Relaxed structures from a DFT study of Ru(cyclo[CH2CHCHCHCHCH])(C6H6) adsorbed on Ru(0001)

They can include metastable forms and reference structures, such as a clean host or a free molecule. Learned potentials proposed many of the starting structures, and made any amorphous part.

A slab (C12H13Ru101), relaxed in rev-vdW-DF2 with the first 50 atoms held:
126
Lattice="13.5531 0 0 -6.7765 11.7373 0 0 0 25" pbc="T T F"
Ru 0 1.565 6
Ru 2.711 1.565 6
Ru 5.421 1.565 6
Ru 8.132 1.565 6
Ru 10.842 1.565 6
Ru -1.355 3.912 6
Ru 1.355 3.912 6
Ru 4.066 3.912 6
Ru 6.777 3.912 6
Ru 9.487 3.912 6
Ru -2.711 6.26 6
Ru 0 6.26 6
Ru 2.711 6.26 6
Ru 5.421 6.26 6
Ru 8.132 6.26 6
Ru -4.066 8.607 6
Ru -1.355 8.607 6
Ru 1.355 8.607 6
Ru 4.066 8.607 6
Ru 6.776 8.607 6
Ru -5.421 10.955 6
Ru -2.711 10.955 6
Ru 0 10.955 6
Ru 2.711 10.955 6
Ru 5.421 10.955 6
Ru 1.355 0.782 8.138
Ru 4.066 0.782 8.138
Ru 6.777 0.782 8.138
Ru 9.487 0.782 8.138
Ru 12.198 0.782 8.138
Ru 0 3.13 8.138
Ru 2.711 3.13 8.138
Ru 5.421 3.13 8.138
Ru 8.132 3.13 8.138
Ru 10.843 3.13 8.138
Ru -1.355 5.477 8.138
Ru 1.355 5.477 8.138
Ru 4.066 5.477 8.138
Ru 6.777 5.477 8.138
Ru 9.487 5.477 8.138
Ru -2.711 7.825 8.138
Ru 0 7.825 8.138
Ru 2.711 7.825 8.138
Ru 5.421 7.825 8.138
Ru 8.132 7.825 8.138
Ru -4.066 10.172 8.138
Ru -1.355 10.172 8.138
Ru 1.355 10.172 8.138
Ru 4.066 10.172 8.138
Ru 6.777 10.172 8.138
Ru -2.699 10.961 10.243
Ru 0.011 1.545 10.284
Ru 2.696 1.551 10.293
Ru 5.429 1.571 10.271
Ru 8.133 1.566 10.278
Ru 10.838 1.576 10.268
Ru -1.358 3.916 10.262
Ru 1.36 3.909 10.268
Ru 4.067 3.908 10.287
Ru 6.777 3.915 10.28
Ru 9.484 3.921 10.307
Ru -2.708 6.261 10.277
Ru -0.001 6.259 10.265
Ru 2.711 6.257 10.277
Ru 5.421 6.257 10.264
Ru 8.136 6.282 10.294
Ru -4.068 8.61 10.271
Ru -1.346 8.608 10.277
Ru 1.355 8.607 10.277
Ru 4.061 8.603 10.277
Ru 6.782 8.603 10.253
Ru -5.418 10.937 10.274
Ru 0.005 10.952 10.27
Ru 2.706 10.957 10.261
Ru 5.408 10.97 10.263
Ru 4.114 0.78 12.33
Ru 6.787 0.777 12.338
Ru 9.454 0.769 12.331
Ru 0.013 3.133 12.341
Ru 2.755 3.117 12.342
Ru 5.426 3.125 12.343
Ru 8.129 3.119 12.346
Ru 10.815 3.14 12.345
Ru 6.743 5.442 12.327
Ru -1.334 5.485 12.33
Ru 1.358 5.498 12.331
Ru 4.06 5.477 12.343
Ru -2.666 7.838 12.348
Ru 0.02 7.816 12.338
Ru 2.708 7.817 12.341
Ru 5.387 7.817 12.324
Ru 6.621 10.101 12.342
Ru -3.917 10.166 12.341
Ru -1.344 10.191 12.328
Ru 1.359 10.172 12.343
Ru 4.049 10.153 12.322
Ru 12.18 0.766 12.407
Ru 9.482 5.475 12.361
Ru 1.409 0.818 12.46
Ru 8.13 7.804 12.535
H -2.548 8.07 14.349
Ru -5.49 10.377 14.258
C -1.192 2.067 14.402
C 0.099 2.723 14.433
C 8.989 7.082 14.411
C 1.283 1.824 14.476
H 9.182 5.981 14.486
C 12.261 0.646 14.635
H 11.461 2.679 14.6
H 2.22 2.361 14.71
H 6.867 6.655 14.707
C 7.621 7.454 14.683
H 11.27 0.267 14.905
H 0.166 3.693 14.941
C -3.464 7.931 15.009
C 1.13 0.584 15.271
C 6.613 11.721 15.316
C 7.299 8.636 15.48
C -3.935 9.286 15.492
H 6.271 8.72 15.84
H -3.138 9.945 15.849
H -3.009 7.376 15.86
H 1.83 0.452 16.106
C -5.213 9.375 16.122
H 6.329 11.121 16.185
H -5.409 10.011 16.988

A slab (C12H13Ru101), relaxed in rev-vdW-DF2 with the first 50 atoms held:
126
Lattice="13.5531 0 0 -6.7765 11.7373 0 0 0 25" pbc="T T F"
Ru 0 1.565 6
Ru 2.711 1.565 6
Ru 5.421 1.565 6
Ru 8.132 1.565 6
Ru 10.842 1.565 6
Ru -1.355 3.912 6
Ru 1.355 3.912 6
Ru 4.066 3.912 6
Ru 6.777 3.912 6
Ru 9.487 3.912 6
Ru -2.711 6.26 6
Ru 0 6.26 6
Ru 2.711 6.26 6
Ru 5.421 6.26 6
Ru 8.132 6.26 6
Ru -4.066 8.607 6
Ru -1.355 8.607 6
Ru 1.355 8.607 6
Ru 4.066 8.607 6
Ru 6.776 8.607 6
Ru -5.421 10.955 6
Ru -2.711 10.955 6
Ru 0 10.955 6
Ru 2.711 10.955 6
Ru 5.421 10.955 6
Ru 1.355 0.782 8.138
Ru 4.066 0.782 8.138
Ru 6.777 0.782 8.138
Ru 9.487 0.782 8.138
Ru 12.198 0.782 8.138
Ru 0 3.13 8.138
Ru 2.711 3.13 8.138
Ru 5.421 3.13 8.138
Ru 8.132 3.13 8.138
Ru 10.843 3.13 8.138
Ru -1.355 5.477 8.138
Ru 1.355 5.477 8.138
Ru 4.066 5.477 8.138
Ru 6.777 5.477 8.138
Ru 9.487 5.477 8.138
Ru -2.711 7.825 8.138
Ru 0 7.825 8.138
Ru 2.711 7.825 8.138
Ru 5.421 7.825 8.138
Ru 8.132 7.825 8.138
Ru -4.066 10.172 8.138
Ru -1.355 10.172 8.138
Ru 1.355 10.172 8.138
Ru 4.066 10.172 8.138
Ru 6.777 10.172 8.138
Ru -4.059 8.61 10.249
Ru -0.001 1.568 10.276
Ru 2.711 1.566 10.272
Ru 5.426 1.563 10.285
Ru 8.128 1.557 10.278
Ru 10.845 1.564 10.269
Ru -1.349 3.912 10.273
Ru 1.356 3.912 10.261
Ru 4.07 3.91 10.264
Ru 6.782 3.922 10.293
Ru 9.486 3.9 10.256
Ru -2.714 6.263 10.262
Ru -0.005 6.26 10.27
Ru 2.714 6.265 10.261
Ru 5.443 6.265 10.275
Ru 8.14 6.268 10.29
Ru -1.376 8.598 10.293
Ru 1.35 8.611 10.294
Ru 4.06 8.608 10.262
Ru 6.746 8.616 10.256
Ru -5.428 10.962 10.275
Ru -2.704 10.965 10.272
Ru 0 10.958 10.29
Ru 2.711 10.954 10.281
Ru 5.417 10.958 10.267
Ru 1.348 0.797 12.335
Ru 4.065 0.824 12.335
Ru 6.781 0.787 12.343
Ru 9.5 0.775 12.34
Ru 12.2 0.785 12.342
Ru 0.011 3.136 12.34
Ru 2.684 3.101 12.324
Ru 8.171 3.087 12.336
Ru 10.837 3.139 12.332
Ru -1.328 5.44 12.331
Ru 1.337 5.47 12.322
Ru 4.042 5.469 12.321
Ru 0.047 7.802 12.327
Ru 2.689 7.855 12.34
Ru 8.113 7.978 12.315
Ru -4.086 10.214 12.33
Ru 1.372 10.175 12.345
Ru 4.068 10.203 12.337
Ru 6.759 10.194 12.322
Ru 5.437 3.097 12.36
Ru 9.597 5.39 12.351
Ru 5.437 7.833 12.444
Ru -1.347 10.17 12.371
Ru 6.845 5.441 12.476
Ru -2.68 7.814 12.554
C 5.454 4.769 14.305
Ru 8.632 6.78 14.299
C -2.386 9.058 14.34
H -4.254 10.321 14.312
C 4.214 5.534 14.42
C 4.332 6.979 14.438
H -1.499 9.759 14.404
H 5.37 3.671 14.49
C 5.611 7.616 14.642
C -2.03 7.682 14.626
H -0.961 7.427 14.697
H 3.421 7.558 14.668
C 6.699 5.366 14.767
H 3.344 5.064 14.888
H 5.571 8.638 15.031
C -3.635 9.63 14.977
C 6.711 6.766 15.195
H 7.376 4.663 15.27
C -2.941 6.827 15.39
C -4.557 8.602 15.573
H -2.562 5.843 15.679
H -3.331 10.355 15.764
H 8.085 9.016 16.014
C -4.027 7.403 16.122
H 6.885 6.946 16.27
H 9.087 6.898 16.986

A slab (C12H13Ru101), relaxed in rev-vdW-DF2 with the first 50 atoms held:
126
Lattice="13.5531 0 0 -6.7765 11.7373 0 0 0 25" pbc="T T F"
Ru 0 1.565 6
Ru 2.711 1.565 6
Ru 5.421 1.565 6
Ru 8.132 1.565 6
Ru 10.842 1.565 6
Ru -1.355 3.912 6
Ru 1.355 3.912 6
Ru 4.066 3.912 6
Ru 6.777 3.912 6
Ru 9.487 3.912 6
Ru -2.711 6.26 6
Ru 0 6.26 6
Ru 2.711 6.26 6
Ru 5.421 6.26 6
Ru 8.132 6.26 6
Ru -4.066 8.607 6
Ru -1.355 8.607 6
Ru 1.355 8.607 6
Ru 4.066 8.607 6
Ru 6.776 8.607 6
Ru -5.421 10.955 6
Ru -2.711 10.955 6
Ru 0 10.955 6
Ru 2.711 10.955 6
Ru 5.421 10.955 6
Ru 1.355 0.782 8.138
Ru 4.066 0.782 8.138
Ru 6.777 0.782 8.138
Ru 9.487 0.782 8.138
Ru 12.198 0.782 8.138
Ru 0 3.13 8.138
Ru 2.711 3.13 8.138
Ru 5.421 3.13 8.138
Ru 8.132 3.13 8.138
Ru 10.843 3.13 8.138
Ru -1.355 5.477 8.138
Ru 1.355 5.477 8.138
Ru 4.066 5.477 8.138
Ru 6.777 5.477 8.138
Ru 9.487 5.477 8.138
Ru -2.711 7.825 8.138
Ru 0 7.825 8.138
Ru 2.711 7.825 8.138
Ru 5.421 7.825 8.138
Ru 8.132 7.825 8.138
Ru -4.066 10.172 8.138
Ru -1.355 10.172 8.138
Ru 1.355 10.172 8.138
Ru 4.066 10.172 8.138
Ru 6.777 10.172 8.138
Ru 1.345 3.89 10.241
Ru -0.004 1.566 10.277
Ru 2.715 1.555 10.271
Ru 5.419 1.564 10.283
Ru 8.131 1.564 10.274
Ru 10.845 1.566 10.281
Ru -1.356 3.916 10.274
Ru 4.067 3.918 10.289
Ru 6.77 3.905 10.261
Ru 9.491 3.911 10.258
Ru -2.705 6.256 10.271
Ru 0 6.255 10.273
Ru 2.714 6.263 10.278
Ru 5.403 6.264 10.268
Ru 8.132 6.261 10.263
Ru -4.078 8.619 10.278
Ru -1.342 8.594 10.291
Ru 1.355 8.606 10.28
Ru 4.088 8.616 10.266
Ru 6.781 8.605 10.269
Ru -5.423 10.958 10.277
Ru -2.705 10.951 10.28
Ru -0.004 10.96 10.269
Ru 2.714 10.963 10.272
Ru 5.424 10.957 10.264
Ru 1.35 0.78 12.338
Ru 4.064 0.779 12.342
Ru 6.779 0.792 12.344
Ru 9.487 0.794 12.343
Ru 12.199 0.785 12.344
Ru 0.013 3.12 12.334
Ru 2.679 3.078 12.326
Ru 8.165 3.107 12.321
Ru 10.829 3.122 12.337
Ru 1.294 5.373 12.324
Ru 9.472 5.438 12.313
Ru 6.797 5.465 12.324
Ru 8.153 7.859 12.33
Ru 2.715 8.016 12.345
Ru -4.074 10.185 12.338
Ru -1.36 10.207 12.333
Ru 1.36 10.235 12.334
Ru 4.059 10.197 12.328
Ru 6.777 10.206 12.332
Ru 5.416 3.089 12.358
Ru -1.365 5.459 12.434
Ru -2.76 7.821 12.352
Ru 5.411 7.834 12.43
Ru 4.04 5.421 12.458
Ru 0.047 7.853 12.509
Ru 2.113 6.543 14.219
C 5.403 4.791 14.317
C -1.656 7.149 14.273
H -2.722 7.576 14.286
C 6.617 5.593 14.431
C 6.458 7.034 14.444
H 5.515 3.704 14.525
C -1.546 5.751 14.615
C 5.163 7.642 14.629
C -0.625 8.12 14.57
H 7.345 7.636 14.696
H -0.963 9.151 14.739
H -2.508 5.261 14.817
C 4.136 5.361 14.767
H 7.495 5.151 14.911
H 5.153 8.665 15.016
C 4.058 6.778 15.079
H -0.044 4.348 15.325
H 3.48 4.656 15.296
C 0.538 7.684 15.33
C -0.456 5.336 15.595
C 0.656 6.346 15.799
H 1.141 8.479 15.78
H 3.615 7.073 16.05
H -0.941 5.187 16.585
H 1.254 6.178 16.705

A slab (C12H13Ru101), relaxed in rev-vdW-DF2 with the first 50 atoms held:
126
Lattice="13.5531 0 0 -6.7765 11.7373 0 0 0 25" pbc="T T F"
Ru 0 1.565 6
Ru 2.711 1.565 6
Ru 5.421 1.565 6
Ru 8.132 1.565 6
Ru 10.842 1.565 6
Ru -1.355 3.912 6
Ru 1.355 3.912 6
Ru 4.066 3.912 6
Ru 6.777 3.912 6
Ru 9.487 3.912 6
Ru -2.711 6.26 6
Ru 0 6.26 6
Ru 2.711 6.26 6
Ru 5.421 6.26 6
Ru 8.132 6.26 6
Ru -4.066 8.607 6
Ru -1.355 8.607 6
Ru 1.355 8.607 6
Ru 4.066 8.607 6
Ru 6.776 8.607 6
Ru -5.421 10.955 6
Ru -2.711 10.955 6
Ru 0 10.955 6
Ru 2.711 10.955 6
Ru 5.421 10.955 6
Ru 1.355 0.782 8.138
Ru 4.066 0.782 8.138
Ru 6.777 0.782 8.138
Ru 9.487 0.782 8.138
Ru 12.198 0.782 8.138
Ru 0 3.13 8.138
Ru 2.711 3.13 8.138
Ru 5.421 3.13 8.138
Ru 8.132 3.13 8.138
Ru 10.843 3.13 8.138
Ru -1.355 5.477 8.138
Ru 1.355 5.477 8.138
Ru 4.066 5.477 8.138
Ru 6.777 5.477 8.138
Ru 9.487 5.477 8.138
Ru -2.711 7.825 8.138
Ru 0 7.825 8.138
Ru 2.711 7.825 8.138
Ru 5.421 7.825 8.138
Ru 8.132 7.825 8.138
Ru -4.066 10.172 8.138
Ru -1.355 10.172 8.138
Ru 1.355 10.172 8.138
Ru 4.066 10.172 8.138
Ru 6.777 10.172 8.138
Ru 1.345 3.889 10.24
Ru -0.004 1.567 10.277
Ru 2.714 1.555 10.271
Ru 5.419 1.563 10.283
Ru 8.131 1.564 10.274
Ru 10.845 1.566 10.281
Ru -1.356 3.916 10.274
Ru 4.067 3.917 10.288
Ru 6.771 3.904 10.26
Ru 9.491 3.91 10.257
Ru -2.705 6.256 10.271
Ru 0 6.255 10.273
Ru 2.714 6.262 10.279
Ru 5.403 6.264 10.267
Ru 8.132 6.261 10.262
Ru -4.079 8.619 10.276
Ru -1.342 8.595 10.292
Ru 1.354 8.605 10.28
Ru 4.087 8.616 10.267
Ru 6.781 8.605 10.269
Ru -5.423 10.958 10.278
Ru -2.705 10.951 10.28
Ru -0.004 10.96 10.269
Ru 2.714 10.963 10.272
Ru 5.423 10.957 10.264
Ru 1.35 0.78 12.339
Ru 4.064 0.78 12.342
Ru 6.778 0.792 12.344
Ru 9.487 0.793 12.343
Ru 12.199 0.785 12.344
Ru 0.014 3.121 12.334
Ru 2.68 3.08 12.326
Ru 8.166 3.106 12.321
Ru 10.829 3.121 12.336
Ru 1.295 5.378 12.326
Ru 9.471 5.438 12.312
Ru 6.798 5.464 12.325
Ru 8.152 7.86 12.329
Ru 2.714 8.012 12.346
Ru -4.074 10.185 12.337
Ru -1.36 10.207 12.333
Ru 1.36 10.232 12.334
Ru 4.058 10.196 12.328
Ru 6.777 10.206 12.332
Ru 5.421 3.087 12.357
Ru -1.367 5.459 12.431
Ru -2.762 7.821 12.351
Ru 5.411 7.833 12.431
Ru 4.037 5.423 12.454
Ru 0.046 7.852 12.51
Ru 2.104 6.542 14.23
C 5.441 4.782 14.317
C -1.668 7.145 14.27
H -2.735 7.574 14.283
C 6.64 5.601 14.434
C 6.461 7.041 14.447
H 5.566 3.696 14.523
C -1.563 5.746 14.61
C 5.157 7.631 14.626
C -0.637 8.113 14.569
C 4.161 5.333 14.743
H 7.338 7.655 14.702
H -0.973 9.144 14.742
H -2.527 5.259 14.808
H 7.528 5.172 14.908
H 5.13 8.65 15.02
C 4.057 6.749 15.058
H -0.066 4.338 15.319
H 3.505 4.621 15.26
C 0.525 7.672 15.329
C -0.477 5.325 15.591
C 0.637 6.333 15.797
H 1.127 8.465 15.786
H 3.608 7.031 16.032
H -0.962 5.174 16.579
H 1.232 6.161 16.704

A slab (C12H13Ru101), relaxed in rev-vdW-DF2 with the first 50 atoms held:
126
Lattice="13.5531 0 0 -6.7765 11.7373 0 0 0 25" pbc="T T F"
Ru 0 1.565 6
Ru 2.711 1.565 6
Ru 5.421 1.565 6
Ru 8.132 1.565 6
Ru 10.842 1.565 6
Ru -1.355 3.912 6
Ru 1.355 3.912 6
Ru 4.066 3.912 6
Ru 6.777 3.912 6
Ru 9.487 3.912 6
Ru -2.711 6.26 6
Ru 0 6.26 6
Ru 2.711 6.26 6
Ru 5.421 6.26 6
Ru 8.132 6.26 6
Ru -4.066 8.607 6
Ru -1.355 8.607 6
Ru 1.355 8.607 6
Ru 4.066 8.607 6
Ru 6.776 8.607 6
Ru -5.421 10.955 6
Ru -2.711 10.955 6
Ru 0 10.955 6
Ru 2.711 10.955 6
Ru 5.421 10.955 6
Ru 1.355 0.782 8.138
Ru 4.066 0.782 8.138
Ru 6.777 0.782 8.138
Ru 9.487 0.782 8.138
Ru 12.198 0.782 8.138
Ru 0 3.13 8.138
Ru 2.711 3.13 8.138
Ru 5.421 3.13 8.138
Ru 8.132 3.13 8.138
Ru 10.843 3.13 8.138
Ru -1.355 5.477 8.138
Ru 1.355 5.477 8.138
Ru 4.066 5.477 8.138
Ru 6.777 5.477 8.138
Ru 9.487 5.477 8.138
Ru -2.711 7.825 8.138
Ru 0 7.825 8.138
Ru 2.711 7.825 8.138
Ru 5.421 7.825 8.138
Ru 8.132 7.825 8.138
Ru -4.066 10.172 8.138
Ru -1.355 10.172 8.138
Ru 1.355 10.172 8.138
Ru 4.066 10.172 8.138
Ru 6.777 10.172 8.138
Ru 0.003 1.561 10.279
Ru 2.712 1.565 10.264
Ru 5.427 1.567 10.282
Ru 8.131 1.562 10.261
Ru 10.847 1.573 10.266
Ru -1.356 3.915 10.289
Ru 1.362 3.912 10.269
Ru 4.065 3.914 10.279
Ru 6.779 3.91 10.279
Ru 9.483 3.906 10.271
Ru -2.709 6.25 10.28
Ru 0.015 6.265 10.26
Ru 2.715 6.257 10.264
Ru 5.417 6.26 10.267
Ru 8.114 6.28 10.256
Ru -4.06 8.593 10.275
Ru -1.371 8.59 10.293
Ru 1.356 8.611 10.278
Ru 4.069 8.602 10.281
Ru 6.772 8.621 10.262
Ru 2.712 10.95 10.272
Ru -5.421 10.96 10.259
Ru -2.709 10.953 10.259
Ru 0.001 10.957 10.287
Ru 5.415 10.966 10.285
Ru 1.359 0.822 12.329
Ru 4.077 0.808 12.324
Ru 6.74 0.778 12.333
Ru 12.231 0.784 12.327
Ru 0.05 3.128 12.338
Ru 2.72 3.115 12.339
Ru 5.389 3.145 12.333
Ru 9.353 5.44 12.329
Ru 1.37 5.482 12.339
Ru 4.071 5.479 12.342
Ru 6.751 5.481 12.324
Ru 0.037 7.832 12.341
Ru 2.715 7.816 12.338
Ru 5.392 7.808 12.331
Ru 1.356 10.134 12.327
Ru 4.075 10.128 12.325
Ru -4.061 10.194 12.333
Ru -1.309 10.166 12.334
Ru 6.743 10.206 12.344
Ru 9.498 0.705 12.41
Ru -1.179 5.417 12.372
Ru 8.089 7.819 12.401
Ru 8.097 3.138 12.455
Ru 10.886 3.154 12.499
Ru -2.686 7.917 12.468
Ru -2.737 5.845 14.108
C -5.345 9.382 14.355
C -4.014 9.937 14.45
C 8.805 0.905 14.502
C 10.236 0.941 14.5
C 8.043 2.151 14.518
C 10.946 2.219 14.519
C -2.882 8.993 14.483
H 7.353 10.078 14.51
C 8.724 3.405 14.584
C 10.196 3.453 14.625
C 7.993 7.973 14.581
H -1.922 9.462 14.754
H 8.309 0.006 14.875
H 10.774 0.064 14.869
H 7.014 2.107 14.884
H 11.957 2.212 14.936
H 6.964 7.712 14.858
H -3.887 10.928 14.899
H 8.18 4.248 15.016
C -3.077 7.646 15.07
H 10.656 4.171 15.357
H 8.861 6.216 15.493
C 9.036 7.315 15.468
H -2.335 7.438 15.876
H 8.877 7.641 16.52
